Relaxed structures from a DFT study of randomly placed Nb atoms on Si sites in NbSi2 (P6222); 12.2 per 100 lattice sites, or 18% of the Si sites

They can include metastable forms, forms that only their symmetry keeps from distorting, and reference structures, such as a clean host or a free molecule. Many lattices were held, and may come from another functional. Learned potentials proposed many of the starting structures, and made any amorphous part.

A periodic cell (86 Nb and 103 Si atoms), relaxed in PBEsol with the lattice free:
189
Lattice="-12.0982 4.2581 0.0357 2.43 4.1749 -13.6113 -7.1608 -12.5482 -6.7886" pbc="T T T"
Si -13.297 -4.771 -19.411
Nb -10.776 -6.353 -19.305
Si -8.33 -4.8 -19.256
Si -15.74 -3.469 -19.313
Nb -6.002 -6.206 -19.228
Si -12.014 -5.401 -17.227
Nb -9.498 -4.293 -17.058
Nb -14.503 -4.145 -17.139
Nb -7.199 -8.361 -16.97
Si -9.58 -7.045 -17.02
Si -4.822 -7.045 -17.014
Si -7.16 -5.495 -16.974
Nb -4.793 -4.178 -16.966
Si -7.221 -2.823 -16.995
Si -2.421 -2.806 -16.982
Si -4.812 -1.373 -17.013
Nb -12.134 0.169 -16.957
Nb -12.074 -2.675 -16.904
Nb -9.637 -1.466 -16.88
Si -14.475 -1.32 -16.928
Nb -7.191 0.004 -16.935
Si -11.101 -4.485 -15.019
Nb -13.273 -6.007 -14.912
Si -15.851 -4.627 -14.928
Si -10.961 -7.47 -14.844
Nb -8.479 -6.255 -14.79
Si -1.166 0.688 -14.753
Si -10.929 3.586 -14.771
Si -8.455 4.905 -14.801
Si -8.457 -9.07 -14.714
Si -6.027 -7.632 -14.725
Nb -3.764 -6.073 -14.724
Si -6.145 -4.727 -14.733
Si -3.56 -3.412 -14.673
Nb -6.026 -2.06 -14.724
Nb -3.526 -0.721 -14.713
Si -5.964 0.676 -14.685
Si -10.803 0.764 -14.744
Nb -3.613 2.05 -14.699
Nb -13.232 2.135 -14.712
Nb -8.427 2.101 -14.744
Si -6.122 3.486 -14.711
Nb -8.644 -3.41 -14.648
Nb -13.614 -3.285 -14.582
Si -8.422 -0.678 -14.594
Si -13.321 -0.591 -14.628
Nb -10.899 -1.84 -14.38
Nb -10.5 -5.791 -12.782
Nb -10.457 -8.918 -12.724
Nb -15.561 -5.943 -12.693
Nb -8.429 6.34 -12.653
Nb -10.867 2.232 -12.596
Si 1.119 3.552 -12.597
Nb -12.694 -7.318 -12.523
Nb -5.814 -6.122 -12.515
Si -13.097 -4.679 -12.53
Si -15.536 -3.268 -12.465
Si -5.979 -0.677 -12.491
Si -1.166 -0.693 -12.509
Si -8.405 0.773 -12.52
Nb -6.009 2.111 -12.474
Si -8.425 3.537 -12.534
Si -3.508 3.475 -12.487
Si -6.144 4.852 -12.519
Si -10.886 4.951 -12.47
Si -5.819 -8.907 -12.364
Nb -8.116 -7.544 -12.408
Si -3.483 -4.743 -12.39
Si -6.026 -3.396 -12.402
Si -13.34 0.813 -12.393
Si -1.231 4.888 -12.37
Si -8.149 -4.788 -12.339
Nb -3.586 -2.081 -12.341
Nb -8.403 -2.005 -12.261
Nb -13.145 -1.867 -12.256
Si -10.738 -0.449 -12.256
Si -3.608 0.637 -12.326
Nb -1.218 2.001 -12.337
Si -10.804 -3.259 -12.173
Si -9.873 -7.124 -10.464
Si -14.358 -6.845 -10.405
Nb -11.924 -5.479 -10.356
Nb -4.825 4.324 -10.37
Nb -9.719 6.938 -10.367
Nb -9.716 -9.852 -10.297
Nb -16.966 -6.078 -10.253
Nb -9.705 1.434 -10.259
Si -7.334 2.884 -10.259
Si -7.295 5.569 -10.305
Nb -4.808 -7.479 -10.159
Nb -14.353 -4.131 -10.215
Nb -2.163 -0.006 -10.165
Nb -12.12 0.061 -10.158
Nb -7.326 0.088 -10.205
Si -12.025 2.856 -10.223
Si -2.394 2.864 -10.195
Nb -9.658 4.207 -10.237
Nb -12.234 -8.497 -10.052
Si -7.125 -5.6 -10.1
Nb -4.794 -4.137 -10.146
Si -7.079 -2.769 -10.109
Si -2.439 -2.79 -10.076
Si -14.623 -1.317 -10.14
Nb -4.781 -0.722 -10.097
Si 0.092 1.32 -10.13
Si -5.075 1.796 -10.101
Si -7.306 -11.152 -10.041
Nb -7.358 -8.433 -9.971
Nb -9.517 -4.096 -10.028
Si -12.07 -2.697 -9.989
Si -9.638 -1.334 -10.031
Nb -15.62 -7.589 -8.14
Nb -3.528 1.902 -8.096
Nb -13.255 -6.2 -7.955
Si -15.804 -4.822 -8.035
Si -8.407 4.99 -7.998
Si -13.357 -9.107 -7.859
Si -10.894 -7.653 -7.939
Nb -3.638 -6.316 -7.874
Nb -8.484 -6.216 -7.887
Si -10.898 -4.819 -7.881
Si -6.037 -4.844 -7.894
Si -3.52 -3.546 -7.896
Nb -13.185 -0.814 -7.859
Si -8.435 -0.623 -7.853
Si -1.033 0.582 -7.927
Si -10.794 0.661 -7.866
Nb -8.41 2.134 -7.933
Nb 1.237 2.166 -7.871
Si -10.787 3.474 -7.947
Nb -5.988 3.582 -7.948
Nb -6.201 -10.233 -7.762
Si -8.63 -8.945 -7.818
Si -6.096 -7.556 -7.805
Si -13.214 -3.532 -7.791
Si -8.299 -3.472 -7.828
Nb -10.745 -2.124 -7.783
Nb -5.935 -2.083 -7.826
Si -3.445 -0.771 -7.849
Si -6.012 0.701 -7.849
Nb -13.176 2.106 -7.827
Nb -10.886 -10.424 -7.745
Nb -15.874 -6.152 -5.689
Nb -10.808 -6.246 -5.677
Si -3.502 -4.885 -5.697
Si -6.065 -3.507 -5.651
Si -0.96 -0.737 -5.67
Si -3.384 0.731 -5.666
Nb -0.872 1.977 -5.735
Si -10.649 4.836 -5.738
Si -5.977 -8.941 -5.552
Nb -13.331 -7.669 -5.634
Si -8.474 -7.638 -5.618
Nb -6.013 -6.219 -5.62
Si -13.345 -4.974 -5.552
Si -8.382 -4.825 -5.625
Si -15.798 -3.455 -5.625
Si -10.918 -3.548 -5.551
Nb -8.398 -2.092 -5.606
Nb -3.524 -2.119 -5.644
Si -5.888 -0.68 -5.589
Si -10.737 -0.644 -5.613
Si -13.296 0.659 -5.614
Nb -10.761 2.114 -5.643
Nb -7.824 3.836 -5.599
Nb -13.303 -2.167 -5.478
Nb -8.209 0.877 -5.547
Nb -5.622 2.03 -5.484
Nb -9.52 3.705 -3.618
Nb -4.77 -4.204 -3.5
Nb -2.233 -0.191 -3.464
Si -12.057 2.593 -3.481
Si -7.197 -2.928 -3.36
Si -2.37 -2.941 -3.433
Si -4.748 -1.472 -3.405
Si -9.65 -1.407 -3.396
Si -14.514 -1.291 -3.35
Nb -12.07 -0.099 -3.397
Si -7.228 2.464 -3.373
Si -12.05 -2.841 -3.322
Nb -7.154 -0.171 -3.262
Si -9.672 1.118 -3.306
Si -4.704 1.117 -3.183
Nb -11.085 3.873 -1.454
Nb -13.328 2.092 -1.167
Si -6.062 0.633 -1.07
Si -1.385 0.79 -1.077
Nb -8.483 1.983 -1.113
Nb -3.623 -0.718 -1.029

A periodic cell (86 Nb and 103 Si atoms), relaxed in PBEsol with the lattice free:
189
Lattice="-2.3658 4.2903 13.6955 12.0719 -4.1529 6.8488 7.2053 12.5445 0.1226" pbc="T T T"
Nb 1.262 0.736 1.148
Si 3.585 4.866 1.174
Nb 6.036 6.258 1.331
Si 5.999 9.03 1.282
Si 4.832 1.319 3.372
Si 2.426 2.818 3.407
Nb 4.811 4.189 3.375
Si 2.471 5.578 3.432
Si 4.815 -1.327 3.454
Si -0.007 1.467 3.451
Si 7.265 2.818 3.486
Si 4.829 7.029 3.505
Si 9.671 7.023 3.484
Nb 7.234 8.292 3.51
Nb 12.054 8.356 3.55
Si 4.772 9.812 3.482
Nb 7.28 11.066 3.523
Nb 2.46 0.001 3.56
Si 7.159 5.421 3.648
Si 9.665 9.714 3.584
Si 6.133 -0.85 5.569
Nb 6.001 1.988 5.551
Si 3.584 3.606 5.594
Nb 8.504 -2.245 5.726
Si 10.864 -0.704 5.693
Si 3.711 0.704 5.724
Nb 1.305 2.168 5.716
Si 10.876 4.779 5.663
Si 1.294 4.933 5.726
Nb 3.565 6.393 5.693
Nb 8.462 6.356 5.673
Si 3.652 9.123 5.687
Si 6.086 13.331 5.744
Nb 8.413 0.567 5.761
Nb 13.249 6.204 5.774
Si 15.589 7.615 5.835
Si 5.974 7.686 5.768
Si 10.764 7.693 5.75
Si 13.318 8.939 5.777
Si 8.474 9.087 5.752
Nb 6.015 10.478 5.781
Nb 10.906 10.458 5.841
Nb 10.91 2.029 5.854
Nb 8.439 3.497 5.876
Si 13.233 3.46 5.899
Si 8.341 11.972 5.869
Nb 5.959 4.863 6.113
Nb 10.824 -2.136 7.881
Nb 5.766 0.396 7.851
Nb 3.601 2.235 7.874
Si 1.282 3.623 7.886
Si 3.559 4.962 7.938
Nb 10.844 6.177 7.897
Nb 1.197 6.368 7.938
Si 3.513 7.864 7.901
Si 8.246 -0.844 7.964
Si 13.381 -0.672 7.977
Si 6.164 3.01 8.008
Si 10.725 3.513 8.017
Si 13.206 4.826 8.049
Nb 15.686 6.213 7.992
Si 13.161 7.541 7.951
Si 18.208 7.655 7.999
Si 10.641 8.917 8.02
Nb 3.554 10.486 7.973
Nb 8.453 10.493 7.964
Si 10.894 0.57 8.052
Nb 13.241 2.047 8.081
Si 15.751 3.514 8.109
Nb 8.159 7.658 8.112
Si 15.685 8.935 8.084
Si 5.967 9.255 8.139
Nb 13.202 10.184 8.058
Si 10.667 11.818 8.101
Nb 5.882 11.969 8.08
Nb 6.022 14.734 8.071
Nb 5.698 6.612 8.237
Si 8.389 13.284 8.162
Nb 8.508 1.824 8.265
Nb 8.054 4.744 8.316
Nb 9.754 -1.019 10.067
Nb 0.05 4.349 10.075
Nb 4.971 4.411 10.09
Nb 2.31 8.564 10.108
Si 4.885 1.611 10.159
Nb 2.459 2.902 10.245
Si 2.45 5.677 10.196
Si 12.153 5.664 10.231
Nb 14.507 7.484 10.175
Nb 11.974 8.496 10.248
Si 9.529 9.624 10.227
Si 5.003 10.192 10.245
Nb 7.226 0.25 10.297
Si 12.113 2.92 10.299
Nb 14.484 4.289 10.292
Nb 9.712 6.883 10.272
Nb 16.995 8.442 10.309
Si 12.122 11.244 10.267
Nb 12.193 0.106 10.366
Si 7.352 3.064 10.366
Nb 9.755 4.165 10.412
Si 7.242 5.951 10.387
Si 14.509 10.084 10.427
Si 7.284 14.133 10.449
Si 9.71 1.54 10.534
Nb 7.413 11.38 10.471
Nb 9.766 12.665 10.476
Nb 4.849 12.812 10.476
Si 4.755 7.184 10.558
Nb 7.084 8.598 10.561
Nb 3.7 9.18 12.344
Nb 6.047 2.315 12.478
Nb -0.995 3.406 12.463
Si 13.246 3.614 12.514
Si 1.202 4.949 12.51
Si 10.932 4.98 12.541
Nb 5.942 5.09 12.547
Nb 10.775 10.544 12.517
Si 10.837 -0.557 12.566
Nb 10.927 2.231 12.64
Si 3.685 3.646 12.554
Si 8.407 3.702 12.637
Nb 13.297 6.323 12.563
Nb 3.479 6.39 12.643
Si 10.846 7.82 12.571
Si 15.725 7.757 12.593
Si 1.215 7.885 12.556
Nb 15.767 10.553 12.611
Si 8.338 0.803 12.651
Nb 8.461 6.431 12.698
Nb 13.274 9.055 12.72
Si 8.5 9.165 12.716
Nb 13.199 11.906 12.707
Si 6.198 13.239 12.709
Si 5.994 7.803 12.846
Nb 6.099 10.574 12.807
Si 3.649 11.932 12.8
Si 8.503 11.995 12.81
Si 10.959 13.435 12.78
Nb 8.623 14.665 12.833
Si 13.145 4.887 14.719
Nb 10.79 6.297 14.735
Si 10.813 0.768 14.767
Si 6.163 3.62 14.82
Si 3.659 4.954 14.849
Nb 6.105 0.881 14.9
Nb 3.611 2.231 14.939
Nb 8.552 2.301 14.867
Si 10.916 3.627 14.855
Si 1.247 3.665 14.861
Si 8.405 5 14.926
Nb 1.317 6.415 14.863
Si 8.52 7.823 14.9
Si 3.728 7.853 14.853
Si 10.931 9.054 14.904
Si 15.527 9.084 14.869
Si 10.99 11.952 14.926
Nb 6.114 14.669 14.948
Nb 6.086 6.368 15
Si 5.974 9.149 14.983
Nb 8.543 10.558 14.977
Nb 15.594 11.905 14.995
Si 6.151 11.966 15.005
Si 8.433 13.293 15.045
Nb 13.203 10.436 15.151
Nb 13.206 7.498 15.261
Nb 4.875 4.27 17.035
Si 9.74 1.444 17.098
Si 12.124 3.016 17.06
Nb 9.716 4.277 17.14
Nb 7.3 8.482 17.089
Si 7.257 2.948 17.151
Si 7.338 5.722 17.232
Si 12.06 5.692 17.169
Nb 9.769 7.132 17.184
Si 9.689 9.855 17.219
Si 16.91 11.363 17.225
Si 14.524 9.859 17.277
Si 12.089 11.372 17.285
Si 12.045 14.005 17.301
Si 14.701 7.102 17.403
Nb 14.508 12.69 17.43
Nb 12.115 8.581 17.465
Nb 10.946 2.313 19.287
Si 8.739 0.734 19.437
Si 10.926 5.002 19.449
Nb 13.291 6.418 19.534
Nb 15.743 10.498 19.483
Si 13.431 9.115 19.569

A periodic cell (86 Nb and 103 Si atoms), relaxed in PBEsol with the lattice free:
189
Lattice="-4.7954 -0.1047 13.5716 12.1082 -4.2375 6.8624 7.2542 12.5598 -0.0767" pbc="T T T"
Si 1.185 0.656 1.133
Nb 6 6.234 1.144
Si 5.992 8.947 1.109
Nb 8.431 10.453 1.083
Si 3.577 4.685 1.375
Nb 11.924 8.546 3.24
Si 4.883 7.073 3.345
Si 9.663 7.056 3.305
Nb 7.292 8.43 3.258
Si 9.624 9.803 3.33
Si 7.279 11.251 3.333
Si 4.803 -1.246 3.402
Nb 2.426 0.037 3.409
Si 0.077 1.373 3.408
Si 4.782 1.444 3.436
Nb 2.418 3.162 3.43
Si 7.261 5.61 3.382
Si 4.852 9.74 3.404
Nb 7.194 0.115 3.492
Si 7.286 2.882 3.466
Nb 4.941 4.252 3.607
Si 2.289 5.763 3.565
Nb 11.328 4.677 5.379
Nb 13.529 6.34 5.406
Si 10.905 7.662 5.507
Si 8.536 9.031 5.541
Si 3.686 9.054 5.533
Si 13.302 9.07 5.466
Nb 10.871 1.879 5.56
Nb 13.564 3.047 5.643
Si 8.647 3.51 5.632
Nb 3.841 6.156 5.557
Nb 8.609 6.23 5.553
Nb 6.121 10.449 5.61
Nb 10.901 10.458 5.563
Nb 8.535 -2.172 5.69
Si 10.866 -0.783 5.71
Si 1.186 -0.672 5.657
Si 5.979 -0.679 5.682
Si -1.194 0.587 5.654
Si 8.554 0.56 5.657
Si 3.68 0.677 5.665
Nb 6.115 2.046 5.679
Nb 6.19 7.583 5.653
Si 15.838 7.604 5.656
Nb 1.182 2.047 5.755
Si 3.691 3.409 5.796
Si 1.24 4.752 5.768
Si 6.277 4.802 5.785
Nb 13.487 4.883 7.725
Nb 10.822 6.301 7.74
Nb 8.453 2.014 7.768
Si 8.58 4.788 7.832
Nb 3.679 7.641 7.832
Si 8.478 7.724 7.761
Nb 13.308 7.708 7.773
Nb 3.763 10.391 7.813
Nb 8.513 10.445 7.812
Nb 6.065 -2.106 7.869
Si 3.7 -0.713 7.898
Si 1.181 0.612 7.936
Si 10.896 0.601 7.87
Nb -1.206 2.008 7.944
Nb 3.636 1.995 7.95
Nb 11.075 3.377 7.887
Si 6.035 3.483 7.924
Nb 15.921 6.227 7.928
Si 18.265 7.667 7.939
Si 6.1 9.035 7.887
Si 10.859 8.995 7.852
Si 15.725 8.991 7.862
Si 6.128 11.824 7.871
Nb 10.868 -2.173 7.992
Si 13.274 -0.888 7.954
Si 8.528 -0.735 7.966
Si 6.053 0.659 7.951
Si 1.241 3.429 7.991
Si 15.755 3.398 8.015
Nb 3.614 4.916 8.045
Nb 6.242 6.204 8.033
Nb 13.39 1.789 8.113
Nb 1.028 6.17 8.089
Si 12.073 5.504 9.926
Si 14.457 6.852 9.997
Si 9.654 9.615 10.039
Si 4.819 -1.409 10.134
Nb 2.439 -0.096 10.143
Si 0.004 1.219 10.144
Nb 9.648 4.073 10.149
Nb 9.635 6.811 10.078
Nb 7.222 8.294 10.126
Nb 17.008 8.372 10.059
Si 4.823 9.554 10.114
Si 7.296 11.119 10.092
Si 7.273 -2.988 10.216
Nb -2.353 -0.123 10.222
Nb 12.041 -0.076 10.236
Nb 9.706 1.309 10.151
Nb 7.212 2.56 10.183
Si 2.436 2.774 10.154
Nb -0.015 4.04 10.215
Nb 14.506 4.104 10.207
Si 7.274 5.331 10.239
Si 4.802 6.803 10.18
Nb 12.089 8.337 10.181
Si 9.693 -1.461 10.273
Nb 7.209 -0.243 10.255
Si 4.84 1.222 10.253
Nb 4.85 4.042 10.307
Si 2.3 5.548 10.319
Nb 2.479 8.185 10.322
Si 12.032 2.758 10.382
Nb 3.618 -2.227 12.304
Nb 1.243 1.918 12.328
Nb 13.331 6.195 12.307
Nb 15.615 7.633 12.313
Si 8.531 8.938 12.328
Si 1.234 -0.797 12.419
Si -1.096 0.492 12.417
Si 3.651 0.558 12.402
Si -1.188 3.228 12.402
Si 8.54 3.224 12.394
Si 1.378 4.676 12.419
Nb 10.978 4.779 12.37
Nb 8.438 6.225 12.375
Si 6.012 7.596 12.368
Si 10.884 7.582 12.383
Si 13.298 9.007 12.419
Nb 6.107 10.347 12.358
Si 3.698 11.746 12.436
Nb 8.477 -2.167 12.543
Si 5.946 -0.785 12.526
Si 10.823 -0.8 12.543
Si 8.481 0.577 12.484
Si 3.585 3.373 12.497
Si 6.18 4.707 12.458
Nb 3.715 6.13 12.481
Si 1.323 7.48 12.53
Si 3.731 8.95 12.451
Nb 5.999 1.944 12.592
Nb 10.91 1.863 12.629
Nb 13.518 3.263 12.624
Nb -0.978 5.838 12.71
Nb -1.211 1.849 14.628
Nb 8.51 4.787 14.561
Nb 5.981 6.216 14.624
Nb 10.844 6.253 14.64
Si 8.338 7.58 14.551
Si 5.96 8.955 14.557
Si 10.952 8.986 14.597
Nb 8.423 10.319 14.628
Nb 3.593 -0.863 14.695
Si -1.129 -0.8 14.708
Si 1.216 0.557 14.673
Nb 3.67 1.987 14.708
Nb 1.127 3.287 14.723
Si 6.098 3.419 14.713
Si 3.555 4.718 14.679
Si 3.711 7.598 14.655
Nb 13.308 7.562 14.691
Si 8.487 -3.677 14.826
Nb 6.1 -2.153 14.774
Si 8.548 -0.791 14.801
Si 6.035 0.539 14.796
Nb 8.465 1.916 14.756
Si 10.923 3.473 14.811
Si 10.834 0.519 14.859
Si 13.354 4.864 14.934
Nb 4.83 4.096 16.842
Si 7.305 5.745 16.753
Nb 9.654 7.604 16.809
Si 2.6 -2.455 16.898
Si 4.835 1.231 16.924
Si 7.193 2.767 16.935
Nb 9.433 4.235 16.948
Si 7.342 -3.004 16.971
Si 9.704 -1.472 17.043
Si 4.936 -1.324 17.036
Nb 14.569 6.755 17.03
Nb 12.184 8.559 17.036
Nb 7.333 -0.079 17.054
Si 9.762 1.256 17.088
Nb 11.954 5.76 17.115
Nb 11.928 2.937 17.257
Nb 8.544 -2.317 19.265
Si 10.889 4.524 19.312
Si 6.247 -3.713 19.353
Si 8.657 0.308 19.384
Nb 13.382 6.058 19.417

A periodic cell (63 Nb and 126 Si atoms), relaxed in PBEsol with the lattice free:
189
Lattice="-11.9343 4.1326 0.0015 2.3897 4.1362 -13.1697 -7.162 -12.4043 -6.5821" pbc="T T T"
Nb -10.738 -6.201 -18.653
Nb -5.964 -6.201 -18.654
Si -13.072 -4.793 -18.653
Si -8.298 -4.793 -18.653
Si -15.563 -3.476 -18.654
Nb -7.16 -8.269 -16.459
Si -9.547 -6.952 -16.459
Si -4.773 -6.951 -16.46
Si -11.933 -5.453 -16.458
Si -7.159 -5.452 -16.459
Nb -14.32 -4.136 -16.458
Nb -9.546 -4.135 -16.459
Nb -4.772 -4.134 -16.459
Si -11.934 -2.818 -16.459
Si -7.16 -2.817 -16.46
Si -2.386 -2.816 -16.461
Si -14.319 -1.318 -16.458
Si -9.545 -1.318 -16.459
Si -4.772 -1.317 -16.46
Nb -11.932 -0.001 -16.458
Si -8.408 -8.929 -14.265
Si -10.689 -7.611 -14.263
Si -5.915 -7.61 -14.264
Nb -13.129 -6.202 -14.264
Nb -8.355 -6.201 -14.265
Nb -3.581 -6.2 -14.266
Si -15.569 -4.796 -14.264
Si -10.795 -4.795 -14.265
Si -6.021 -4.794 -14.266
Si -13.075 -3.477 -14.263
Si -8.301 -3.476 -14.264
Si -3.527 -3.475 -14.265
Nb -10.741 -2.067 -14.265
Nb -5.967 -2.066 -14.265
Nb -1.193 -2.065 -14.266
Si -13.181 -0.661 -14.265
Si -8.407 -0.66 -14.266
Si -3.633 -0.659 -14.267
Si -10.688 0.658 -14.264
Si -5.914 0.659 -14.265
Si -1.14 0.66 -14.266
Nb -8.353 2.068 -14.266
Nb -3.579 2.069 -14.267
Si -10.793 3.474 -14.266
Si -6.019 3.475 -14.267
Si -8.3 4.793 -14.265
Si -10.687 -8.928 -12.068
Si -5.913 -8.927 -12.069
Si -13.178 -7.611 -12.07
Si -8.404 -7.61 -12.071
Nb -15.513 -6.203 -12.068
Nb -10.739 -6.202 -12.069
Nb -5.965 -6.201 -12.07
Si -13.073 -4.794 -12.068
Si -8.299 -4.793 -12.069
Si -3.525 -4.792 -12.07
Si -15.565 -3.477 -12.07
Si -10.791 -3.476 -12.07
Si -6.017 -3.475 -12.071
Nb -13.126 -2.067 -12.069
Nb -8.352 -2.067 -12.07
Nb -3.578 -2.066 -12.07
Si -10.685 -0.659 -12.069
Si -5.911 -0.658 -12.07
Si -1.137 -0.657 -12.07
Si -13.177 0.658 -12.07
Si -8.403 0.659 -12.071
Si -3.629 0.66 -12.072
Nb -10.738 2.067 -12.07
Nb -5.964 2.068 -12.07
Nb -1.19 2.069 -12.071
Si -8.298 3.476 -12.07
Si -3.524 3.477 -12.071
Si 1.25 3.478 -12.071
Si -10.789 4.793 -12.071
Si -6.015 4.794 -12.072
Si -1.241 4.794 -12.073
Nb -8.35 6.202 -12.071
Si -7.162 -11.087 -9.875
Si -9.548 -9.588 -9.874
Nb -11.935 -8.271 -9.873
Nb -7.161 -8.27 -9.874
Si -14.322 -6.953 -9.874
Si -9.548 -6.953 -9.875
Si -4.774 -6.952 -9.876
Si -16.708 -5.454 -9.873
Si -11.934 -5.453 -9.874
Si -7.16 -5.453 -9.875
Nb -14.321 -4.136 -9.873
Nb -9.547 -4.136 -9.874
Nb -4.773 -4.135 -9.875
Si -11.935 -2.818 -9.875
Si -7.161 -2.818 -9.876
Si -2.387 -2.817 -9.876
Si -14.321 -1.319 -9.874
Si -9.546 -1.318 -9.875
Si -4.773 -1.318 -9.875
Nb -11.933 -0.001 -9.874
Nb -7.159 -0.001 -9.875
Nb -2.385 0 -9.876
Si -9.547 1.316 -9.876
Si -4.773 1.317 -9.876
Si 0.001 1.318 -9.877
Si -11.933 2.816 -9.875
Si -7.159 2.817 -9.876
Si -2.385 2.817 -9.876
Nb -9.546 4.134 -9.875
Nb -4.772 4.134 -9.876
Si -7.159 5.451 -9.877
Si -9.545 6.951 -9.876
Nb -10.743 -10.337 -7.68
Nb -5.969 -10.336 -7.681
Si -13.183 -8.93 -7.68
Si -8.409 -8.93 -7.681
Si -15.464 -7.612 -7.678
Si -10.69 -7.612 -7.679
Si -5.916 -7.611 -7.68
Nb -13.13 -6.203 -7.68
Nb -8.356 -6.202 -7.68
Nb -3.582 -6.201 -7.681
Si -15.57 -4.796 -7.68
Si -10.796 -4.795 -7.681
Si -6.022 -4.795 -7.681
Si -13.076 -3.478 -7.679
Si -8.302 -3.477 -7.679
Si -3.529 -3.476 -7.68
Nb -10.742 -2.068 -7.68
Nb -5.968 -2.067 -7.681
Nb -1.194 -2.066 -7.682
Si -13.182 -0.661 -7.681
Si -8.408 -0.661 -7.681
Si -3.634 -0.66 -7.682
Si -10.689 0.657 -7.679
Si -5.915 0.658 -7.68
Si -1.141 0.659 -7.681
Nb -8.354 2.067 -7.681
Nb -3.58 2.068 -7.682
Nb 1.194 2.069 -7.683
Si -10.794 3.474 -7.681
Si -6.02 3.475 -7.682
Si -8.301 4.792 -7.68
Si -5.914 -8.928 -5.484
Si -13.179 -7.612 -5.485
Si -8.406 -7.611 -5.486
Nb -15.514 -6.203 -5.484
Nb -10.74 -6.202 -5.484
Nb -5.966 -6.202 -5.485
Si -13.074 -4.795 -5.483
Si -8.3 -4.794 -5.484
Si -3.526 -4.793 -5.485
Si -15.566 -3.478 -5.485
Si -10.792 -3.477 -5.486
Si -6.018 -3.476 -5.487
Nb -13.127 -2.068 -5.484
Nb -8.353 -2.068 -5.485
Nb -3.579 -2.067 -5.486
Si -10.686 -0.66 -5.484
Si -5.912 -0.659 -5.485
Si -1.138 -0.658 -5.486
Si -13.178 0.657 -5.486
Si -8.404 0.658 -5.487
Si -3.63 0.659 -5.488
Nb -10.739 2.067 -5.485
Nb -5.965 2.068 -5.486
Nb -1.191 2.068 -5.487
Si -8.298 3.475 -5.485
Si -10.79 4.792 -5.487
Nb -9.548 -4.136 -3.29
Nb -4.774 -4.135 -3.29
Si -11.936 -2.819 -3.29
Si -7.162 -2.819 -3.291
Si -2.388 -2.818 -3.292
Si -14.322 -1.32 -3.289
Si -9.548 -1.319 -3.29
Si -4.774 -1.318 -3.291
Nb -11.934 -0.002 -3.289
Nb -7.16 -0.001 -3.29
Nb -2.386 -0.001 -3.291
Si -9.548 1.316 -3.291
Si -4.774 1.317 -3.292
Si -11.934 2.815 -3.29
Si -7.16 2.816 -3.291
Nb -9.547 4.133 -3.291
Nb -1.195 -2.067 -1.098
Si -3.635 -0.66 -1.098
Si -5.916 0.658 -1.096
Si -1.142 0.658 -1.097
Nb -8.355 2.067 -1.097
Si -10.795 3.473 -1.097
